Relaxed point defects in SrSeCaTe (P4/nmm)

Each is one defect in a periodic cell, named by the atoms that it adds and removes. Nearby atoms may have rearranged, and its site needn't be the most stable one. Unless it was free, the lattice is the bulk crystal's, which may come from another functional.

One Te vacancy (Ca12Se12Sr12Te11, charge +2), loosely relaxed in r2SCAN+rVV10:
47
Lattice="-8.8986 4.4493 0 -8.8986 -8.8986 0 4.4493 0 12.5917" pbc="T T T"
Se -7.794 -7.784 1.515
Sr -14.461 -5.558 1.515
Sr -10.013 -5.534 1.519
Sr -5.551 -5.547 1.508
Sr -10.011 -1.109 1.518
Sr -5.572 -1.121 1.533
Sr -1.115 -1.133 1.517
Se -12.242 -3.342 1.598
Se -7.788 -3.338 1.592
Se -3.337 -3.329 1.606
Se -7.78 1.124 1.594
Se -3.334 1.118 1.631
Ca -7.787 -7.785 4.369
Ca -12.233 -3.335 4.584
Ca -7.79 -3.323 4.601
Ca -3.337 -3.333 4.597
Ca -7.782 1.099 4.6
Ca -3.34 1.109 4.624
Te -9.979 -5.595 4.829
Te -5.61 -5.594 4.815
Te -10.023 -1.11 4.785
Te -5.554 -1.11 4.795
Te -1.063 -1.075 4.821
Te -5.594 3.37 4.826
Te -7.812 -3.373 7.818
Te -12.396 -3.291 7.799
Te -3.33 -3.337 7.816
Te -7.75 1.145 7.818
Te -3.166 1.065 7.832
Ca -10.172 -5.366 7.974
Ca -5.497 -5.405 7.975
Ca -1.167 -1.269 7.985
Ca -10.01 -1.113 7.97
Ca -5.552 -1.111 7.981
Ca -5.393 3.142 7.976
Se -9.984 -5.585 10.928
Se -5.607 -5.585 10.938
Se -1.066 -1.086 10.949
Se -5.583 3.362 10.932
Se -10.019 -1.108 10.972
Se -5.547 -1.112 10.979
Sr -12.243 -3.322 11.054
Sr -7.791 -3.317 11.086
Sr -3.335 -3.335 11.096
Sr -7.778 1.098 11.088
Sr -3.327 1.101 11.099
Sr 1.115 1.113 11.211

One Te vacancy (Ca12Se12Sr12Te11, charge +1, atomic moments summing to 0.2 μB), relaxed in r2SCAN+rVV10:
47
Lattice="-8.8986 4.4493 0 -8.8986 -8.8986 0 4.4493 0 12.5917" pbc="T T T"
Sr -14.457 -5.564 1.508
Sr -10.013 -5.553 1.512
Sr -5.556 -5.553 1.515
Sr -10.01 -1.109 1.516
Sr -5.565 -1.111 1.516
Sr -1.117 -1.116 1.511
Se -7.787 -7.785 1.573
Se -12.238 -3.339 1.601
Se -7.788 -3.337 1.595
Se -3.338 -3.332 1.607
Se -7.786 1.121 1.595
Se -3.335 1.114 1.571
Ca -7.781 -7.788 4.5
Ca -12.228 -3.34 4.606
Ca -7.788 -3.331 4.609
Ca -3.337 -3.333 4.615
Ca -7.785 1.105 4.608
Ca -3.343 1.113 4.604
Te -9.991 -5.586 4.801
Te -5.586 -5.584 4.802
Te -10.017 -1.11 4.776
Te -5.559 -1.111 4.78
Te -1.085 -1.086 4.799
Te -5.581 3.358 4.799
Te -7.793 -3.362 7.819
Te -12.288 -3.332 7.815
Te -3.331 -3.336 7.822
Te -7.772 1.137 7.818
Te -3.276 1.108 7.822
Ca -10.051 -5.509 7.977
Ca -5.542 -5.517 7.979
Ca -1.124 -1.152 7.98
Ca -10.01 -1.114 7.973
Ca -5.554 -1.109 7.976
Ca -5.515 3.286 7.977
Se -10.001 -5.569 10.962
Se -5.577 -5.571 10.966
Se -10.013 -1.109 10.987
Se -5.554 -1.111 10.987
Se -1.094 -1.099 10.968
Sr 1.112 1.116 11.047
Se -5.568 3.349 10.964
Sr -12.234 -3.331 11.074
Sr -7.787 -3.325 11.082
Sr -3.336 -3.335 11.085
Sr -7.782 1.106 11.083
Sr -3.335 1.109 11.087

One Sr vacancy (Ca12Se12Sr11Te12, charge -2), relaxed in r2SCAN+rVV10:
47
Lattice="-8.8986 4.4493 0 -8.8986 -8.8986 0 4.4493 0 12.5917" pbc="T T T"
Sr -14.421 -5.607 1.446
Sr -5.509 -1.066 1.444
Sr -1.149 -1.066 1.442
Sr -10.059 -5.615 1.458
Sr -5.579 -5.567 1.489
Sr -9.999 -1.114 1.482
Se -7.784 -7.788 1.614
Se -12.237 -3.327 1.597
Se -7.787 -3.337 1.612
Se -3.336 -3.35 1.592
Se -7.787 1.108 1.606
Se -3.336 1.108 1.716
Ca -12.242 -3.347 4.609
Ca -7.788 -3.348 4.6
Ca -3.336 -3.329 4.606
Ca -7.778 1.116 4.598
Ca -3.331 1.109 4.613
Ca -7.794 -7.785 4.666
Te -5.552 -5.556 4.763
Te -10.013 -5.545 4.771
Te -10.013 -1.114 4.756
Te -5.574 -1.124 4.755
Te -1.106 -1.131 4.758
Te -5.566 3.338 4.763
Te -7.787 -7.785 7.846
Te -12.231 -3.338 7.796
Te -7.782 -3.329 7.8
Te -3.333 -3.343 7.788
Te -7.785 1.094 7.796
Te -3.34 1.11 7.803
Ca -5.596 -5.596 8.045
Ca -10.016 -1.119 7.99
Ca -5.55 -1.115 7.983
Ca -1.077 -1.083 8.035
Ca -5.594 3.365 8.047
Ca -9.982 -5.592 8.051
Se -10.094 -5.455 10.989
Se -5.505 -5.484 10.99
Se -1.163 -1.2 10.983
Se -9.991 -1.12 10.984
Se -5.575 -1.116 10.983
Se -5.473 3.222 10.985
Sr -7.798 -3.409 11.063
Sr -12.334 -3.343 11.067
Sr -3.334 -3.342 11.069
Sr -3.233 1.11 11.068
Sr -7.77 1.174 11.058

One Ca vacancy (Ca11Se12Sr12Te12, charge -1, atomic moments summing to 0.6 μB), relaxed in r2SCAN+rVV10:
47
Lattice="-8.8986 4.4493 0 -8.8986 -8.8986 0 4.4493 0 12.5917" pbc="T T T"
Se -7.793 -7.782 1.431
Sr -9.977 -5.606 1.537
Sr -5.613 -5.604 1.532
Sr -14.506 -5.514 1.534
Sr -10.025 -1.107 1.519
Sr -5.556 -1.11 1.523
Sr -1.073 -1.061 1.538
Se -12.233 -3.336 1.581
Se -7.795 -3.324 1.595
Se -3.343 -3.335 1.587
Se -7.791 1.107 1.595
Se -3.353 1.12 1.597
Ca -7.805 -3.376 4.62
Ca -12.296 -3.342 4.597
Ca -3.344 -3.332 4.614
Ca -3.289 1.125 4.621
Ca -7.779 1.16 4.618
Te -10.014 -5.558 4.786
Te -5.571 -5.551 4.776
Te -10.009 -1.108 4.772
Te -5.577 -1.106 4.781
Te -1.115 -1.114 4.786
Te -5.567 3.337 4.779
Te -7.784 -7.793 7.822
Te -12.218 -3.346 7.777
Te -7.784 -3.329 7.824
Te -3.336 -3.338 7.821
Te -7.788 1.098 7.822
Te -3.348 1.11 7.825
Ca -5.595 -5.593 7.949
Ca -9.978 -5.599 7.954
Ca -10.013 -1.114 7.972
Ca -5.558 -1.114 7.978
Ca -1.08 -1.086 7.957
Ca -5.59 3.362 7.951
Se -10.007 -5.568 10.986
Se -5.565 -5.545 10.984
Sr -12.241 -3.34 11.024
Se -10.002 -1.104 10.978
Se -5.56 -1.115 10.997
Se -1.121 -1.12 11.005
Se -5.566 3.317 10.986
Sr -7.793 -3.347 11.077
Sr -3.339 -3.345 11.077
Sr -7.786 1.115 11.082
Sr -3.333 1.121 11.078
Sr 1.116 1.113 11.066

One interstitial Te atom (Ca12Se12Sr12Te13, charge -2), loosely relaxed in r2SCAN+rVV10:
49
Lattice="-8.8986 4.4493 0 -8.8986 -8.8986 0 4.4493 0 12.5917" pbc="T T T"
Te -14.267 -3.216 0.014
Sr -10.026 -1.093 1.541
Sr -5.583 -1.094 1.51
Sr -14.474 -5.684 1.628
Sr -9.997 -5.602 1.597
Se -7.791 -3.275 1.605
Se -3.343 -3.299 1.636
Sr -1.157 -1.145 1.585
Se -7.821 1.093 1.626
Se -3.368 1.067 1.633
Sr -5.585 -5.338 1.742
Se -8.132 -7.871 1.926
Se -11.766 -3.355 2.075
Ca -7.86 -3.335 4.589
Ca -7.785 1.139 4.646
Ca -3.333 1.097 4.637
Ca -7.822 -7.827 4.716
Ca -3.367 -3.336 4.664
Te -5.596 -1.115 4.744
Ca -12.171 -3.341 4.774
Te -9.992 -1.035 4.803
Te -5.542 3.332 4.847
Te -10.002 -5.613 4.875
Te -5.586 -5.567 4.901
Te -1.159 -1.156 4.866
Te -7.819 -3.338 7.711
Te -3.432 -3.292 7.803
Te -3.37 1.061 7.8
Te -7.754 1.159 7.805
Te -7.745 -7.845 7.867
Te -12.215 -3.343 7.883
Ca -5.607 -1.089 7.932
Ca -10.036 -1.026 7.915
Ca -10.008 -5.641 7.978
Ca -5.563 -5.585 8.02
Ca -1.13 -1.131 8.044
Ca -5.531 3.32 8.014
Se -10.074 -0.643 10.631
Se -10.046 -5.968 10.753
Sr -7.532 -3.365 10.845
Se -5.539 -5.606 11.029
Se -5.575 -1.062 10.976
Se -1.129 -1.106 11.036
Se -5.582 3.284 11.035
Sr -12.349 -3.387 11.085
Sr -3.372 -3.277 11.073
Sr -7.817 1.138 11.075
Sr -3.365 1.069 11.077
Sr 1.107 1.066 11.111

One interstitial Sr atom (Ca12Se12Sr13Te12, charge +2), loosely relaxed in r2SCAN+rVV10:
49
Lattice="-8.8986 4.4493 0 -8.8986 -8.8986 0 4.4493 0 12.5917" pbc="T T T"
Sr -5.585 -5.144 1.272
Sr -5.554 2.916 1.292
Se -7.923 -7.791 1.543
Sr -10.025 -5.549 1.504
Se -12.138 -3.328 1.459
Sr -1.104 -1.164 1.511
Sr -10.033 -1.077 1.461
Sr -5.575 -1.12 1.506
Se -7.856 -3.278 1.582
Se -3.318 -3.285 1.575
Se -3.285 1.046 1.616
Se -7.819 1.056 1.578
Sr -14.451 -3.335 2.981
Ca -7.816 -3.276 4.607
Ca -3.347 -3.309 4.622
Ca -3.322 1.048 4.627
Ca -7.783 1.086 4.619
Te -10 -1.051 4.742
Te -5.569 -1.115 4.745
Te -10.02 -5.562 4.772
Te -5.59 -5.476 4.85
Te -1.138 -1.176 4.78
Te -5.542 3.263 4.842
Ca -8.073 -7.836 4.975
Ca -11.959 -3.29 4.983
Te -7.81 -3.342 7.767
Te -3.355 -3.349 7.791
Te -7.772 1.131 7.784
Te -3.324 1.097 7.787
Te -7.773 -7.809 7.934
Te -12.235 -3.327 7.934
Ca -5.576 -1.116 7.94
Ca -10.01 -5.579 8.005
Ca -9.989 -1.071 7.964
Ca -1.133 -1.145 8.016
Ca -5.577 -5.541 8.066
Ca -5.538 3.308 8.054
Se -10.017 -1.076 10.931
Se -10.005 -5.604 10.957
Se -5.568 -5.566 11.019
Sr -7.801 -3.336 10.983
Sr -3.396 -3.301 11.021
Se -5.596 -1.11 10.952
Se -1.115 -1.125 11.01
Sr -7.756 1.145 11.007
Sr -3.364 1.059 11.015
Se -5.521 3.322 11.012
Sr -12.223 -3.333 11.1
Sr 1.164 1.059 11.102

One interstitial Sr atom (Ca12Se12Sr13Te12, charge +1, atomic moments summing to 0.3 μB), relaxed in r2SCAN+rVV10:
49
Lattice="-8.8986 4.4493 0 -8.8986 -8.8986 0 4.4493 0 12.5917" pbc="T T T"
Sr -5.576 -5.177 1.284
Sr -5.556 2.947 1.307
Sr -10.032 -5.548 1.518
Se -12.094 -3.31 1.482
Sr -1.118 -1.164 1.516
Sr -10.023 -1.077 1.474
Sr -5.572 -1.122 1.52
Se -7.968 -7.798 1.569
Se -7.845 -3.284 1.568
Se -3.317 -3.291 1.572
Se -3.292 1.048 1.605
Se -7.821 1.06 1.569
Sr -14.45 -3.335 2.952
Ca -7.811 -3.285 4.584
Ca -3.354 -3.312 4.606
Ca -7.78 1.087 4.604
Ca -3.324 1.053 4.607
Te -5.573 -1.112 4.748
Te -10.02 -5.559 4.783
Te -5.581 -5.475 4.844
Te -1.138 -1.179 4.788
Te -9.998 -1.055 4.753
Te -5.546 3.253 4.831
Ca -8.049 -7.833 4.935
Ca -11.986 -3.293 4.962
Te -7.809 -3.34 7.781
Te -3.354 -3.345 7.795
Te -7.771 1.131 7.793
Te -3.325 1.096 7.79
Te -7.776 -7.809 7.923
Te -12.234 -3.326 7.94
Ca -5.573 -1.116 7.938
Ca -10.014 -5.579 8.001
Ca -9.993 -1.07 7.96
Ca -1.133 -1.144 8.009
Ca -5.536 3.313 8.04
Ca -5.574 -5.542 8.054
Se -10.018 -1.069 10.927
Se -5.595 -1.111 10.949
Se -10.005 -5.612 10.952
Se -5.566 -5.566 11.014
Sr -7.815 -3.335 11.021
Sr -3.392 -3.302 11.027
Se -1.115 -1.124 11.007
Sr -7.756 1.141 11.026
Sr -3.365 1.063 11.025
Se -5.524 3.322 11.005
Sr -12.208 -3.337 11.127
Sr 1.16 1.063 11.109

Se in place of one Sr atom (Ca12Se13Sr11Te12, charge +2), loosely relaxed in r2SCAN+rVV10:
48
Lattice="-8.8986 4.4493 0 -8.8986 -8.8986 0 4.4493 0 12.5917" pbc="T T T"
Se -3.319 1.098 1.431
Se -7.77 -7.81 1.508
Sr -14.414 -5.6 1.522
Sr -10.043 -5.578 1.523
Sr -5.546 -5.561 1.521
Se -7.786 -3.345 1.549
Sr -10.012 -1.11 1.53
Sr -5.532 -1.092 1.53
Sr -1.145 -1.111 1.519
Se -12.233 -3.345 1.585
Se -3.341 -3.339 1.598
Se -7.793 1.133 1.564
Ca -7.776 -7.799 4.42
Ca -12.218 -3.345 4.609
Ca -7.787 -3.331 4.612
Ca -3.339 -3.341 4.623
Ca -7.794 1.107 4.615
Ca -3.353 1.117 4.659
Te -9.984 -5.605 4.777
Te -5.59 -5.599 4.795
Te -10.018 -1.113 4.775
Te -5.555 -1.106 4.765
Te -1.094 -1.074 4.794
Te -5.582 3.358 4.785
Te -12.246 -3.352 7.833
Te -7.782 -3.345 7.825
Te -7.793 1.119 7.828
Ca -10.024 -5.533 7.934
Ca -5.554 -5.541 7.936
Te -3.343 -3.339 7.871
Ca -1.128 -1.137 7.947
Te -3.328 1.121 7.86
Ca -5.554 3.306 7.948
Ca -10.006 -1.12 7.952
Ca -5.57 -1.103 7.956
Te -7.798 -7.781 8.222
Se -9.746 -5.828 10.972
Se -5.847 -5.816 10.97
Se -10.055 -1.11 10.991
Se -5.52 -1.119 10.993
Se -0.864 -0.887 10.976
Se 1.107 1.141 10.958
Se -5.802 3.585 10.973
Sr -12.292 -3.299 11.052
Sr -7.797 -3.306 11.08
Sr -3.3 -3.299 11.091
Sr -7.771 1.095 11.082
Sr -3.293 1.073 11.091

Se in place of one Sr atom (Ca12Se13Sr11Te12, charge -2), loosely relaxed in r2SCAN+rVV10:
48
Lattice="-8.8986 4.4493 0 -8.8986 -8.8986 0 4.4493 0 12.5917" pbc="T T T"
Sr -10.234 -5.65 1.341
Sr -1.023 -1.237 1.425
Sr -5.459 -1.037 1.376
Sr -5.613 -5.527 1.455
Sr -10.003 -1.151 1.47
Se -7.869 -7.719 1.583
Sr -14.596 -5.419 1.551
Se -3.327 -3.382 1.569
Se -12.287 -3.276 1.61
Se -7.808 -3.338 1.575
Se -7.763 1.055 1.648
Se -3.099 0.808 1.983
Ca -12.259 -3.326 4.602
Ca -7.804 -3.345 4.555
Ca -3.343 -3.332 4.571
Ca -7.777 1.091 4.621
Ca -7.831 -7.764 4.665
Te -5.579 -5.554 4.724
Te -10.046 -5.537 4.707
Te -10.021 -1.117 4.747
Te -5.575 -1.132 4.736
Te -1.101 -1.136 4.75
Ca -3.353 1.109 4.807
Te -5.578 3.34 4.797
Te -3.322 -3.351 7.746
Te -7.79 -7.786 7.84
Te -12.236 -3.348 7.77
Te -7.783 -3.333 7.774
Te -7.766 1.073 7.789
Te -3.329 1.094 7.878
Ca -9.98 -5.584 7.956
Ca -5.588 -5.588 7.984
Ca -10.015 -1.13 7.976
Ca -5.54 -1.142 7.978
Ca -1.059 -1.115 8.007
Ca -5.594 3.36 8.074
Se -5.458 -5.45 10.889
Se -10.145 -5.377 10.87
Se -1.138 -1.303 10.917
Sr -3.321 -3.356 11.036
Sr -12.376 -3.305 11.036
Se -9.982 -1.149 10.96
Se -5.544 -1.136 10.975
Sr -7.737 1.125 11.045
Se -5.414 3.167 10.991
Sr -7.788 -3.438 11.063
Sr -3.107 1.078 11.11
Se 0.421 1.809 12.477

Se in place of one Sr atom (Ca12Se13Sr11Te12, charge -4), relaxed in r2SCAN+rVV10:
48
Lattice="-8.8986 4.4493 0 -8.8986 -8.8986 0 4.4493 0 12.5917" pbc="T T T"
Sr -14.261 -5.764 1.269
Sr -10.25 -5.75 1.276
Sr -5.617 -5.627 1.419
Sr -9.999 -1.178 1.453
Sr -5.472 -1.112 1.472
Sr -1.141 -1.12 1.458
Se -7.813 -7.826 1.563
Se -7.78 -3.361 1.584
Se -3.329 -3.422 1.583
Se -12.253 -3.272 1.625
Se -7.77 1.049 1.611
Se -3.315 0.763 2.195
Ca -12.246 -3.37 4.55
Ca -7.786 -7.821 4.591
Ca -7.822 -3.389 4.56
Ca -3.313 -3.334 4.562
Ca -7.738 1.075 4.595
Te -10.024 -5.586 4.712
Te -5.558 -5.558 4.692
Te -10.009 -1.128 4.74
Te -5.548 3.306 4.727
Te -5.612 -1.205 4.824
Te -1.033 -1.193 4.802
Ca -3.321 1.034 4.864
Te -12.278 -3.319 7.695
Te -3.25 -3.289 7.712
Te -7.766 -7.751 7.771
Te -7.818 -3.349 7.773
Te -7.761 1.054 7.8
Ca -5.55 -5.528 7.923
Te -3.357 1.057 7.9
Ca -10.046 -5.579 7.995
Ca -5.558 -1.181 8.037
Ca -10.036 -1.142 8.008
Ca -1.003 -1.069 8.04
Ca -5.606 3.361 8.043
Se -10.56 -5.224 10.748
Se -5.162 -5.164 10.672
Sr -12.631 -3.24 11.029
Sr -3.155 -3.209 11.049
Se -9.956 -1.148 10.958
Se -5.534 -1.128 10.991
Se -1.023 -1.131 10.971
Se -5.557 3.151 10.979
Sr -7.85 -3.74 11.063
Sr -7.759 1.091 11.066
Sr -3.203 1.132 11.097
Se -7.804 -6.629 11.903

Se in place of one Sr atom (Ca12Se13Sr11Te12, charge +1, atomic moments summing to 0.7 μB), loosely relaxed in r2SCAN+rVV10:
48
Lattice="-8.8986 4.4493 0 -8.8986 -8.8986 0 4.4493 0 12.5917" pbc="T T T"
Se -7.763 -7.82 1.504
Sr -14.403 -5.614 1.516
Sr -10.037 -5.575 1.481
Sr -5.554 -5.555 1.511
Sr -10.004 -1.115 1.519
Sr -5.542 -1.099 1.491
Sr -1.159 -1.097 1.516
Se -12.238 -3.341 1.594
Se -7.787 -3.346 1.601
Se -3.337 -3.343 1.604
Se -7.799 1.141 1.567
Se -3.325 1.1 1.573
Ca -7.783 -7.797 4.398
Ca -12.216 -3.347 4.608
Ca -7.785 -3.333 4.603
Ca -3.341 -3.334 4.619
Ca -7.793 1.108 4.606
Ca -3.35 1.114 4.61
Te -9.98 -5.601 4.778
Te -5.59 -5.607 4.805
Te -10.019 -1.112 4.772
Te -5.563 -1.107 4.759
Te -1.082 -1.075 4.808
Te -5.59 3.367 4.795
Te -12.245 -3.354 7.826
Te -7.788 -3.345 7.812
Te -3.336 -3.338 7.812
Te -7.787 1.118 7.815
Te -3.321 1.125 7.842
Ca -10.023 -5.531 7.943
Ca -5.524 -5.504 7.99
Ca -1.155 -1.165 8
Ca -10.006 -1.118 7.963
Ca -5.565 -1.106 7.96
Ca -5.547 3.299 7.969
Te -7.789 -7.784 8.26
Se 1.091 1.137 10.892
Se -9.724 -5.846 10.97
Se -5.515 -5.484 10.965
Sr -12.32 -3.246 11.049
Se -10.014 -1.156 10.987
Se -1.171 -1.178 10.974
Se -5.561 -1.073 10.988
Se -5.794 3.572 10.975
Sr -7.748 -3.322 11.073
Sr -3.336 -3.335 11.088
Sr -3.293 1.041 11.082
Sr -7.822 1.114 11.077

Se in place of one Sr atom (Ca12Se13Sr11Te12, charge -1, atomic moments summing to 0.6 μB), loosely relaxed in r2SCAN+rVV10:
48
Lattice="-8.8986 4.4493 0 -8.8986 -8.8986 0 4.4493 0 12.5917" pbc="T T T"
Sr -10.011 -5.552 1.424
Sr -1.065 -1.171 1.439
Sr -5.532 -1.066 1.421
Sr -5.568 -5.555 1.479
Sr -10.016 -1.131 1.499
Se -7.8 -7.773 1.599
Sr -14.534 -5.526 1.55
Se -12.259 -3.356 1.584
Se -7.777 -3.325 1.591
Se -3.337 -3.344 1.58
Se -7.806 1.079 1.657
Se -3.192 1.035 1.792
Ca -12.251 -3.338 4.613
Ca -7.788 -3.341 4.589
Ca -3.344 -3.333 4.594
Ca -7.803 1.106 4.63
Ca -7.803 -7.775 4.677
Te -10.033 -5.554 4.714
Te -5.562 -5.559 4.749
Te -5.572 -1.114 4.732
Te -1.133 -1.104 4.728
Te -10.023 -1.122 4.76
Ca -3.369 1.117 4.764
Te -5.577 3.338 4.794
Te -12.212 -3.361 7.807
Te -7.769 -3.334 7.786
Te -3.319 -3.345 7.777
Te -7.767 1.083 7.799
Te -7.779 -7.788 7.86
Ca -9.954 -5.598 7.907
Te -3.321 1.105 7.868
Ca -5.579 -5.595 8.011
Ca -10.007 -1.126 7.983
Ca -5.536 -1.126 7.972
Ca -1.058 -1.103 7.98
Ca -5.588 3.358 8.072
Se -10.088 -5.418 10.886
Se -1.14 -1.276 10.933
Se -5.498 -5.474 10.964
Sr -7.745 -3.373 11.047
Sr -3.325 -3.373 11.045
Se -9.981 -1.155 10.978
Se -5.535 -1.13 10.989
Se -5.431 3.2 11.003
Sr -12.385 -3.3 11.064
Sr -7.732 1.129 11.054
Sr -3.204 1.064 11.121
Se 0.167 1.54 12.145

Se in place of one Sr atom (Ca12Se13Sr11Te12, charge -3, atomic moments summing to 0.6 μB), relaxed in r2SCAN+rVV10:
48
Lattice="-8.8986 4.4493 0 -8.8986 -8.8986 0 4.4493 0 12.5917" pbc="T T T"
Sr -14.307 -5.715 1.31
Sr -10.137 -5.689 1.345
Sr -5.598 -5.607 1.426
Sr -10.001 -1.151 1.45
Sr -5.517 -1.121 1.442
Sr -1.132 -1.096 1.416
Se -7.792 -7.816 1.562
Se -7.794 -3.365 1.575
Se -3.332 -3.392 1.567
Se -12.243 -3.293 1.601
Se -7.774 1.073 1.594
Se -3.348 0.822 2.134
Ca -7.792 -7.804 4.609
Ca -12.249 -3.355 4.555
Ca -7.81 -3.366 4.572
Ca -3.324 -3.327 4.561
Ca -7.76 1.098 4.58
Te -10.021 -5.563 4.719
Te -5.561 -5.553 4.693
Te -10.011 -1.121 4.729
Te -5.559 3.325 4.723
Te -5.601 -1.168 4.785
Te -1.067 -1.159 4.764
Ca -3.331 1.081 4.848
Te -12.265 -3.33 7.714
Te -3.284 -3.309 7.725
Te -7.78 -7.757 7.798
Te -7.812 -3.343 7.784
Te -7.775 1.071 7.781
Ca -5.568 -5.548 7.917
Te -3.358 1.076 7.886
Ca -10.028 -5.578 7.987
Ca -5.569 -1.164 8.004
Ca -10.027 -1.136 7.978
Ca -1.033 -1.079 8.019
Ca -5.614 3.364 8.031
Se -5.288 -5.266 10.729
Se -10.384 -5.302 10.809
Se -9.972 -1.154 10.948
Sr -12.511 -3.278 11.018
Sr -3.224 -3.264 11.027
Se -1.083 -1.171 10.957
Se -5.568 -1.147 10.976
Sr -7.766 1.114 11.043
Se -5.509 3.155 10.955
Sr -7.828 -3.639 11.077
Sr -3.217 1.106 11.086
Se -7.71 -6.922 12.141

Se in place of one Ca atom (Ca11Se13Sr12Te12, charge +2), relaxed in r2SCAN+rVV10:
48
Lattice="-8.8986 4.4493 0 -8.8986 -8.8986 0 4.4493 0 12.5917" pbc="T T T"
Sr -14.473 -5.562 1.499
Sr -5.567 -5.552 1.503
Sr -10.013 -5.546 1.493
Sr -10.009 -1.115 1.493
Sr -5.579 -1.108 1.488
Sr -1.115 -1.116 1.5
Se -12.241 -3.349 1.632
Se -7.79 -3.335 1.594
Se -3.342 -3.331 1.635
Se -7.793 1.12 1.601
Se -3.346 1.125 1.613
Se -7.8 -7.774 1.79
Ca -12.248 -3.31 4.607
Ca -7.8 -3.287 4.604
Ca -3.333 -3.329 4.589
Ca -7.781 1.062 4.607
Ca -3.331 1.08 4.598
Se -7.783 -7.785 4.735
Te -9.862 -5.728 4.781
Te -5.757 -5.712 4.791
Te -10.054 -1.108 4.771
Te -5.526 -1.117 4.763
Te -0.931 -0.967 4.781
Te -5.716 3.499 4.79
Te -7.78 -7.799 7.554
Te -12.246 -3.345 7.796
Te -7.785 -3.349 7.806
Te -3.338 -3.345 7.755
Te -7.788 1.113 7.806
Te -3.326 1.115 7.778
Ca -10.034 -5.527 8.001
Ca -5.542 -5.534 7.997
Ca -10 -1.124 7.989
Ca -5.572 -1.11 7.982
Ca -1.137 -1.15 7.985
Ca -5.537 3.295 8.008
Se -10.004 -5.573 10.982
Se -5.57 -5.591 10.971
Se -10.024 -1.123 11.005
Se -5.559 -1.116 10.982
Se -1.096 -1.093 10.953
Se -5.574 3.365 10.989
Sr -12.226 -3.341 11.073
Sr -7.783 -3.329 11.075
Sr -3.338 -3.335 11.059
Sr -7.788 1.102 11.071
Sr -3.349 1.107 11.067
Sr 1.102 1.119 11.102

Se in place of one Ca atom (Ca11Se13Sr12Te12, charge -4), loosely relaxed in r2SCAN+rVV10:
48
Lattice="-8.8986 4.4493 0 -8.8986 -8.8986 0 4.4493 0 12.5917" pbc="T T T"
Se -16.292 -3.348 1.033
Sr -14.409 -5.551 1.546
Sr -5.544 -5.588 1.522
Se -3.409 1.085 1.489
Se -12.161 -3.326 1.594
Se -7.749 -3.317 1.619
Se -3.316 -3.335 1.601
Sr -9.99 -1.099 1.565
Sr -5.514 -1.105 1.576
Se -7.76 1.1 1.61
Sr -0.944 -0.94 1.737
Sr -9.85 -5.727 1.757
Se -9.152 -7.786 3.67
Ca -12.441 -3.242 4.59
Ca -2.897 1.124 4.633
Ca -3.493 -3.498 4.651
Ca -7.783 -3.29 4.668
Ca -7.748 1.142 4.662
Te -5.736 -5.583 4.777
Te -10.008 -1.098 4.752
Te -5.521 -1.092 4.815
Te -5.44 3.201 4.757
Te -10.169 -5.04 5.016
Te -1.304 -1.617 5.054
Te -7.818 -7.841 7.825
Te -12.292 -3.289 7.751
Te -3.416 -3.41 7.944
Te -7.772 -3.289 7.908
Ca -10.023 -1.1 7.929
Te -7.737 1.069 7.893
Te -3.307 1.094 7.891
Ca -5.57 3.351 7.884
Ca -9.975 -5.571 7.955
Ca -5.656 -5.612 7.955
Ca -1.107 -1.169 8.011
Ca -5.519 -1.119 7.995
Se -9.967 -5.611 10.935
Sr -12.229 -3.34 10.851
Se -9.95 -1.055 10.926
Se -5.577 -5.561 11.046
Se -1.12 -1.158 11.047
Se -5.532 -1.119 11.042
Se -5.532 3.313 10.991
Sr -7.801 -3.362 11.141
Sr -3.345 -3.387 11.143
Sr -7.741 1.129 11.127
Sr -3.306 1.132 11.122
Sr 1.145 1.088 11.064

Se in place of one Ca atom (Ca11Se13Sr12Te12, charge +1, atomic moments summing to 0.6 μB), relaxed in r2SCAN+rVV10:
48
Lattice="-8.8986 4.4493 0 -8.8986 -8.8986 0 4.4493 0 12.5917" pbc="T T T"
Se -7.798 -7.775 1.41
Sr -9.979 -5.583 1.484
Sr -5.597 -5.59 1.474
Sr -14.506 -5.522 1.493
Sr -10.014 -1.114 1.493
Sr -5.571 -1.111 1.508
Sr -1.084 -1.078 1.498
Se -12.225 -3.354 1.613
Se -7.789 -3.33 1.598
Se -3.342 -3.334 1.635
Se -7.793 1.112 1.609
Se -3.361 1.135 1.649
Ca -12.251 -3.325 4.579
Ca -7.796 -3.307 4.606
Ca -3.342 -3.336 4.593
Ca -7.783 1.083 4.612
Ca -3.341 1.101 4.62
Se -7.796 -7.785 4.742
Te -9.843 -5.744 4.789
Te -5.761 -5.729 4.78
Te -10.049 -1.11 4.759
Te -5.534 -1.117 4.772
Te -0.931 -0.948 4.798
Te -5.731 3.51 4.793
Te -12.223 -3.359 7.735
Te -7.782 -3.341 7.803
Te -3.336 -3.34 7.761
Te -7.792 1.109 7.808
Te -3.346 1.123 7.795
Te -7.78 -7.796 7.889
Ca -10.001 -5.567 8.021
Ca -5.561 -5.563 8.003
Ca -10.003 -1.121 7.972
Ca -5.567 -1.11 7.988
Ca -1.116 -1.112 8.024
Ca -5.567 3.325 8.021
Se -10.001 -5.575 10.988
Se -5.567 -5.555 10.971
Sr -12.232 -3.339 10.986
Se -10.003 -1.106 10.965
Se -5.559 -1.116 10.987
Se -1.115 -1.111 11.003
Se -5.574 3.33 10.994
Sr -7.787 -3.337 11.071
Sr -3.337 -3.341 11.058
Sr -7.788 1.108 11.078
Sr -3.343 1.114 11.073
Sr 1.112 1.116 11.139
